Relaxed structures: R-3m SrNiF6(11-20) on P-4m2 InGaSb2(001) [zincblende (100)]

3 cells of SrNiF6(11-20) on 4 of InGaSb2(001), with [0001] along [110]; the film is strained by +3.1% and −4.8% in the plane and +1.0% along its normal. The learned potential PET-MAD placed the film on the substrate, for up to three pairs of terminations. DFT then relaxed up to 6 Å on each side of the interface, with the rest of the substrate held and the rest of the film rigid, and the same atoms of each slab alone.

The interface (108 F, 16 Ga, 16 In, 18 Ni, 32 Sb and 18 Sr atoms), relaxed in r2SCAN+rVV10:
208
Lattice="4.4447 4.4447 0 -8.8893 8.8893 0 0 0 60.48" pbc="T T F"
In -0.002 0.01 7.571
In -4.447 4.455 7.571
Sb -0.004 2.684 7.722
Sb -0.002 6.226 7.72
Sb -4.448 7.128 7.722
Sb -4.446 10.67 7.72
Ga -2.228 2.229 9.266
Ga 2.219 2.226 9.265
Ga -6.673 6.673 9.266
Ga -2.226 6.671 9.265
Sb 2.245 4.449 10.793
Sb -2.244 4.451 10.794
Sb -6.689 8.895 10.794
Sb -2.199 8.893 10.793
In 0 0 12.491
In -4.445 4.445 12.491
In 0 4.445 12.491
In -4.445 8.889 12.491
Sb 0 2.222 14.199
Sb -4.445 6.667 14.199
Sb 0 6.667 14.199
Sb -4.445 11.112 14.199
Ga -2.222 2.222 15.685
Ga 2.222 2.222 15.685
Ga -6.667 6.667 15.685
Ga -2.222 6.667 15.685
Sb -2.222 4.445 17.172
Sb 2.222 4.445 17.172
Sb -6.667 8.889 17.172
Sb -2.222 8.889 17.172
In 0 0 18.88
In -4.445 4.445 18.88
In 0 4.445 18.88
In -4.445 8.889 18.88
Sb 0 2.222 20.587
Sb -4.445 6.667 20.587
Sb 0 6.667 20.587
Sb -4.445 11.112 20.587
Ga -2.222 2.222 22.074
Ga 2.222 2.222 22.074
Ga -6.667 6.667 22.074
Ga -2.222 6.667 22.074
Sb -2.222 4.445 23.56
Sb 2.222 4.445 23.56
Sb -6.667 8.889 23.56
Sb -2.222 8.889 23.56
In 0 0 25.268
In -4.445 4.445 25.268
In 0 4.445 25.268
In -4.445 8.889 25.268
Sb -4.458 6.697 26.926
Sb 0.013 2.262 26.999
Sb -0.021 6.627 26.967
Sb -4.489 11.088 26.962
Ga 2.206 6.418 28.437
Ga -6.683 6.787 28.388
Ga -2.261 6.765 28.439
Ga -6.663 11.108 28.548
Sb -2.897 4.442 29.761
Sb -1.708 8.973 29.794
Sb -6.979 8.864 30.002
Sb 2.634 4.408 30.075
In -0.178 4.282 31.077
In -4.258 9.072 31.175
F -3.066 4.735 31.807
F -1.1 2.63 32.246
F -1.278 8.462 32.243
F -3.334 10.792 32.266
F 1.343 3.32 32.481
F -5.783 10.185 32.464
F -0.442 4.941 33.098
F -4.109 8.538 33.249
F -4.652 6.203 33.256
Ni -4.383 4.448 33.439
F 0.419 7.147 33.504
F 0.331 1.166 33.733
Ni 0.048 3.008 33.717
Ni -4.496 10.517 33.715
F -4.75 12.363 33.687
Sr 2.304 5.274 34.071
Sr -2.184 6.819 34.055
Sr -6.754 8.274 34.087
F -3.085 4.735 34.641
F -1.249 2.885 34.917
F -1.174 8.795 34.865
F -3.179 10.631 34.896
F 1.201 3.362 35.022
F -5.658 10.218 35.023
F 3.201 4.287 36.135
F -1.232 5.729 36.079
F 1.254 6.265 36.094
F -5.659 7.268 36.076
F -3.177 7.815 36.071
F -7.62 9.246 36.136
F -4.113 5.758 37.275
Ni -4.417 7.511 37.344
F -0.275 7.761 37.323
F -4.137 11.674 37.324
Ni 0.017 0.092 37.366
F -0.274 1.845 37.352
Sr 2.239 2.317 37.419
Sr -2.212 3.791 37.394
F 0.295 4.26 37.356
Ni 0.013 6.008 37.35
F -4.703 9.259 37.368
Sr -2.172 9.719 37.371
F 3.225 4.299 38.598
F -1.219 5.781 38.598
F 1.268 6.239 38.587
F -5.664 7.262 38.598
F -3.177 7.721 38.587
F -7.621 9.203 38.587
F -1.235 2.838 39.672
F 1.256 3.291 39.662
F -3.188 4.772 39.662
F -1.235 8.765 39.672
F -5.68 10.246 39.672
F -3.188 10.699 39.662
F 0.272 1.31 40.892
Ni 0.017 3.056 40.906
Ni -4.427 4.538 40.906
F -0.239 4.802 40.922
Sr 2.24 5.276 40.904
F -4.684 6.283 40.922
Sr -2.205 6.757 40.904
F 0.272 7.237 40.892
Sr -6.65 8.239 40.904
F -4.172 8.718 40.892
Ni -4.427 10.464 40.906
F -4.684 12.209 40.922
F 1.268 3.276 42.142
F -3.177 4.758 42.142
F -3.177 10.684 42.142
F -1.219 2.817 42.154
F -1.219 8.744 42.154
F -5.664 10.225 42.154
F 3.209 4.32 43.228
F -1.235 5.801 43.228
F 1.256 6.254 43.217
F -5.68 7.283 43.228
F -3.188 7.736 43.217
F -7.633 9.217 43.217
F 0.272 4.274 44.447
F -4.172 5.755 44.447
F -4.172 11.681 44.447
Ni 0.017 0.093 44.462
F -0.239 1.839 44.477
Sr 2.24 2.313 44.459
Sr -2.205 3.794 44.459
Ni 0.017 6.019 44.462
Ni -4.427 7.501 44.462
F -0.239 7.765 44.477
F -4.684 9.246 44.477
Sr -2.205 9.72 44.459
F 3.225 4.299 45.709
F -1.219 5.781 45.709
F 1.268 6.239 45.698
F -5.664 7.262 45.709
F -3.177 7.721 45.698
F -7.621 9.203 45.698
F -1.235 2.838 46.784
F 1.256 3.291 46.773
F -3.188 4.772 46.773
F -1.235 8.765 46.784
F -5.68 10.246 46.784
F -3.188 10.699 46.773
F 0.297 1.303 47.993
Ni 0.02 3.05 48.012
Ni -4.425 4.531 48.012
Sr 2.241 5.269 48.041
Sr -2.204 6.751 48.041
F 0.297 7.23 47.993
Sr -6.649 8.232 48.041
F -4.148 8.711 47.993
Ni -4.425 10.457 48.012
F -0.26 4.796 48.053
F -4.705 6.277 48.053
F -4.705 12.204 48.053
F 1.272 3.261 49.245
F -3.172 4.743 49.245
F -3.172 10.669 49.245
F -1.205 2.804 49.265
F -1.205 8.73 49.265
F -5.65 10.212 49.265
F 3.207 4.333 50.426
F -1.238 5.814 50.426
F 1.21 6.292 50.394
F -5.682 7.296 50.426
F -3.234 7.774 50.394
F -7.679 9.255 50.394
Sr 2.241 2.314 51.493
Sr -2.204 3.796 51.493
Sr -2.204 9.722 51.493
Ni 0.007 0.105 51.693
F -0.315 1.853 51.74
F 0.338 4.286 51.665
F -4.107 5.767 51.665
Ni 0.008 6.032 51.693
Ni -4.437 7.513 51.693
F -0.315 7.779 51.74
F -4.76 9.261 51.74
F -4.107 11.693 51.665
F 3.226 4.206 52.909
F -1.219 5.687 52.909
F 1.268 6.33 52.887
F -5.663 7.169 52.909
F -3.177 7.812 52.887
F -7.621 9.293 52.887

The strained slab of R-3m SrNiF6(11-20) alone (108 F, 18 Ni and 18 Sr atoms), relaxed in r2SCAN+rVV10:
144
Lattice="4.4447 4.4447 0 -8.8893 8.8893 0 0 0 33.6" pbc="T T F"
F -1.236 2.767 6.721
F 1.241 3.408 6.684
F -3.194 4.874 6.694
F -1.233 8.69 6.722
F -5.681 10.176 6.716
F -3.206 10.816 6.682
F -4.099 8.716 7.849
F 0.349 1.306 7.855
Ni 0.028 3.057 7.906
Ni -4.417 4.541 7.911
F -0.296 4.807 7.943
F -4.739 6.291 7.941
F 0.343 7.235 7.863
Ni -4.419 10.466 7.905
F -4.744 12.214 7.944
Sr 2.232 5.296 8.083
Sr -2.21 6.776 8.086
Sr -6.656 8.257 8.079
F -1.173 2.784 9.199
F 1.29 3.278 9.154
F -3.164 4.763 9.162
F -1.187 8.725 9.197
F -5.618 10.193 9.199
F -3.162 10.686 9.156
F 3.202 4.354 10.306
F -1.242 5.834 10.303
F 1.247 6.277 10.282
F -5.684 7.312 10.301
F -3.2 7.758 10.279
F -7.649 9.246 10.277
Ni 0.017 0.112 11.529
Sr 2.249 2.324 11.485
Sr -2.194 3.805 11.488
F 0.291 4.294 11.496
F -4.155 5.776 11.495
Ni 0.016 6.04 11.528
Ni -4.429 7.521 11.528
Sr -2.198 9.734 11.484
F -4.155 11.7 11.494
F -0.254 1.857 11.553
F -0.252 7.785 11.555
F -4.698 9.266 11.553
F 3.227 4.311 12.761
F -1.217 5.792 12.761
F 1.27 6.251 12.75
F -5.662 7.274 12.761
F -3.175 7.732 12.75
F -7.62 9.214 12.75
F -1.234 2.85 13.836
F 1.258 3.303 13.825
F -3.187 4.784 13.825
F -1.234 8.776 13.836
F -5.678 10.258 13.836
F -3.187 10.71 13.825
F 0.274 1.322 15.055
Ni 0.019 3.068 15.07
Ni -4.426 4.549 15.07
F -0.237 4.813 15.085
Sr 2.241 5.287 15.067
F -4.682 6.295 15.085
Sr -2.204 6.769 15.067
F 0.274 7.248 15.055
Sr -6.648 8.25 15.067
F -4.171 8.73 15.055
Ni -4.426 10.476 15.07
F -4.682 12.221 15.085
F -1.218 2.829 16.317
F 1.27 3.288 16.306
F -3.175 4.769 16.306
F -1.218 8.755 16.317
F -5.662 10.237 16.317
F -3.175 10.696 16.306
F 3.211 4.332 17.391
F -1.234 5.813 17.391
F 1.258 6.266 17.381
F -5.678 7.295 17.391
F -3.187 7.747 17.381
F -7.631 9.229 17.381
Ni 0.019 0.105 18.625
F -0.237 1.85 18.641
Sr 2.241 2.324 18.623
Sr -2.204 3.806 18.623
F 0.274 4.285 18.611
F -4.171 5.767 18.611
Ni 0.019 6.031 18.625
Ni -4.426 7.512 18.625
F -0.237 7.776 18.641
F -4.682 9.258 18.641
Sr -2.204 9.732 18.623
F -4.171 11.693 18.611
F 3.227 4.311 19.873
F -1.217 5.792 19.873
F 1.27 6.251 19.861
F -5.662 7.274 19.873
F -3.175 7.732 19.861
F -7.62 9.214 19.861
F -1.234 2.85 20.947
F 1.258 3.303 20.936
F -3.187 4.784 20.936
F -1.234 8.776 20.947
F -5.678 10.258 20.947
F -3.187 10.71 20.936
F 0.298 1.315 22.157
Ni 0.021 3.061 22.175
Ni -4.423 4.543 22.175
F -0.259 4.808 22.216
Sr 2.242 5.281 22.205
F -4.704 6.289 22.216
Sr -2.202 6.762 22.205
F 0.298 7.241 22.157
Sr -6.647 8.244 22.205
F -4.146 8.723 22.157
Ni -4.423 10.469 22.175
F -4.703 12.215 22.216
F -1.204 2.816 23.428
F 1.274 3.273 23.409
F -3.171 4.754 23.409
F -1.204 8.742 23.428
F -5.648 10.223 23.428
F -3.171 10.68 23.409
F 3.209 4.344 24.589
F -1.236 5.826 24.589
F 1.212 6.304 24.558
F -5.681 7.307 24.589
F -3.233 7.785 24.558
F -7.677 9.267 24.558
Sr 2.242 2.326 25.656
Sr -2.202 3.808 25.656
Sr -2.202 9.734 25.656
F 0.34 4.297 25.829
F -4.105 5.779 25.829
F -4.105 11.705 25.829
Ni 0.009 0.117 25.856
F -0.314 1.865 25.903
Ni 0.009 6.043 25.856
Ni -4.436 7.525 25.856
F -0.314 7.791 25.903
F -4.758 9.272 25.903
F 3.228 4.217 27.073
F -1.217 5.699 27.073
F 1.269 6.341 27.05
F -5.662 7.18 27.073
F -3.175 7.823 27.05
F -7.62 9.305 27.05

The interface (108 F, 16 Ga, 16 In, 18 Ni, 32 Sb and 18 Sr atoms), relaxed in r2SCAN+rVV10:
208
Lattice="4.4447 4.4447 0 -8.8893 8.8893 0 0 0 60.48" pbc="T T F"
Ga 2.224 2.224 7.409
Sb -2.216 4.168 7.417
Sb 2.224 4.727 7.421
Ga -2.22 6.669 7.409
Sb -6.661 8.612 7.417
Sb -2.221 9.171 7.421
In 0.003 0.003 9.203
In -4.442 4.448 9.203
In 0 4.449 9.206
In -4.445 8.893 9.206
Sb 0.005 2.225 10.937
Sb -4.439 6.67 10.937
Sb -0.005 6.671 10.938
Sb -4.45 11.116 10.938
Ga -2.222 2.222 12.405
Ga 2.222 2.222 12.405
Ga -6.667 6.667 12.405
Ga -2.222 6.667 12.405
Sb -2.222 4.445 13.892
Sb 2.222 4.445 13.892
Sb -6.667 8.889 13.892
Sb -2.222 8.889 13.892
In 0 0 15.599
In -4.445 4.445 15.599
In 0 4.445 15.599
In -4.445 8.889 15.599
Sb 0 2.222 17.307
Sb -4.445 6.667 17.307
Sb 0 6.667 17.307
Sb -4.445 11.112 17.307
Ga -2.222 2.222 18.793
Ga 2.222 2.222 18.793
Ga -6.667 6.667 18.793
Ga -2.222 6.667 18.793
Sb -2.222 4.445 20.28
Sb 2.222 4.445 20.28
Sb -6.667 8.889 20.28
Sb -2.222 8.889 20.28
In 0 0 21.988
In -4.445 4.445 21.988
In 0 4.445 21.988
In -4.445 8.889 21.988
Sb 0 2.222 23.695
Sb -4.445 6.667 23.695
Sb 0 6.667 23.695
Sb -4.445 11.112 23.695
Ga -2.222 2.222 25.182
Ga 2.222 2.222 25.182
Ga -6.667 6.667 25.182
Ga -2.222 6.667 25.182
Sb 2.41 4.463 26.642
Sb -6.539 8.863 26.615
Sb -2.063 4.418 26.678
Sb -2.001 8.886 26.713
In -4.304 8.63 28.298
In 0.232 4.687 28.364
In -8.669 8.719 28.406
In 0.276 8.537 28.507
Sb 0.032 2.239 29.817
Sb -4.568 10.883 29.911
Sb -4.685 6.45 30.006
Sb -0.248 6.507 30.375
F -6.649 8.784 30.541
F 2.596 4.31 31.113
Ga 2.281 6.3 31.157
F -3.324 6.914 31.366
Ga -6.988 7.19 31.412
F 1.144 2.026 31.463
F -2.599 3.703 32.005
Ni -5.783 11.625 31.998
F -0.086 4.29 32.22
F -2.468 9.747 32.191
F -3.795 12.426 32.608
F -5.4 10.017 32.766
F -1.466 1.71 32.924
F -5.749 7.349 32.988
Ni -1.393 3.946 33.399
F -0.879 8.211 33.445
Ni -1.162 9.972 33.449
F -1.703 5.853 33.504
F 2.32 3.201 33.636
Sr -3.317 7.846 33.849
Sr -7.558 9.892 34.004
Sr 0.633 6.114 34.053
F -2.619 3.646 34.63
F -4.36 5.806 34.65
F -0.131 3.886 34.705
F -2.673 9.966 34.807
F -7.055 8.255 35.831
F -4.582 8.815 35.828
F -0.02 1.446 35.883
F 1.872 5.239 35.901
F -2.583 6.849 35.956
F -0.094 7.368 35.951
F -6.107 10.298 37.022
F -1.633 2.86 37.149
F 3.438 3.801 37.091
F -1.029 5.302 37.079
Ni 3.131 5.553 37.145
F -5.465 6.786 37.114
Ni -5.792 8.532 37.125
Sr -3.54 4.844 37.204
Ni -1.333 7.072 37.186
F -1.607 8.835 37.2
Sr -3.475 10.684 37.207
Sr 0.839 3.392 37.353
F -0.084 1.346 38.396
F 1.874 5.331 38.407
F -2.571 6.813 38.407
F -0.084 7.272 38.396
F -7.015 8.294 38.407
F -4.528 8.753 38.396
F 1.858 2.389 39.481
F -2.587 3.871 39.481
F -0.095 4.323 39.471
F -4.54 5.805 39.471
F -2.587 9.797 39.481
F -4.54 11.731 39.471
F -1.079 2.343 40.701
Ni -1.334 4.089 40.715
F 2.854 4.353 40.731
F -1.591 5.834 40.731
Sr 0.888 6.308 40.713
F -6.035 7.316 40.731
Sr -3.557 7.79 40.713
F -1.079 8.269 40.701
Sr -8.001 9.271 40.713
F -5.524 9.751 40.701
Ni -1.334 10.015 40.715
Ni -5.779 11.496 40.715
F 1.874 2.368 41.963
F -2.571 3.85 41.963
F -0.084 4.309 41.951
F -4.528 5.79 41.951
F -2.571 9.776 41.963
F -4.528 11.717 41.951
F -0.095 1.36 43.027
F 1.858 5.352 43.037
F -2.587 6.834 43.037
F -0.095 7.287 43.027
F -7.032 8.316 43.037
F -4.54 8.768 43.027
F -1.591 2.871 44.286
Sr 0.888 3.345 44.269
F 3.365 3.824 44.257
Sr -3.557 4.827 44.269
F -1.079 5.306 44.257
Ni 3.11 5.57 44.271
F -5.524 6.787 44.257
Ni -1.334 7.052 44.271
Ni -5.779 8.533 44.271
F -1.591 8.797 44.286
F -6.035 10.279 44.286
Sr -3.557 10.753 44.269
F -0.084 1.346 45.507
F 1.874 5.331 45.519
F -2.571 6.813 45.519
F -0.084 7.272 45.507
F -7.015 8.294 45.519
F -4.528 8.753 45.507
F 1.858 2.389 46.593
F -2.587 3.871 46.593
F -0.095 4.323 46.582
F -4.54 5.805 46.582
F -2.587 9.797 46.593
F -4.54 11.731 46.582
F -1.055 2.336 47.803
Ni -1.332 4.082 47.821
F -1.055 8.262 47.803
F -5.499 9.744 47.803
Ni -1.332 10.008 47.821
Ni -5.777 11.49 47.821
F 2.833 4.347 47.862
F -1.612 5.828 47.862
Sr 0.889 6.302 47.85
F -6.057 7.31 47.862
Sr -3.556 7.783 47.85
Sr -8 9.265 47.85
F 1.888 2.355 49.074
F -2.557 3.837 49.074
F -0.079 4.293 49.054
F -4.524 5.775 49.054
F -2.557 9.763 49.074
F -4.524 11.701 49.054
F -0.141 1.399 50.203
F 1.855 5.365 50.235
F -2.589 6.847 50.235
F -0.141 7.325 50.203
F -7.034 8.328 50.235
F -4.586 8.806 50.203
Sr 0.889 3.347 51.302
Sr -3.555 4.829 51.302
Sr -3.556 10.755 51.302
F -1.667 2.885 51.549
F 3.431 3.837 51.474
F -1.014 5.318 51.474
Ni 3.101 5.582 51.502
F -5.458 6.8 51.474
Ni -1.344 7.064 51.502
Ni -5.789 8.546 51.502
F -1.667 8.812 51.549
F -6.111 10.293 51.549
F -0.084 1.436 52.696
F 1.875 5.238 52.718
F -2.57 6.72 52.718
F -0.084 7.362 52.696
F -7.015 8.201 52.718
F -4.528 8.844 52.696
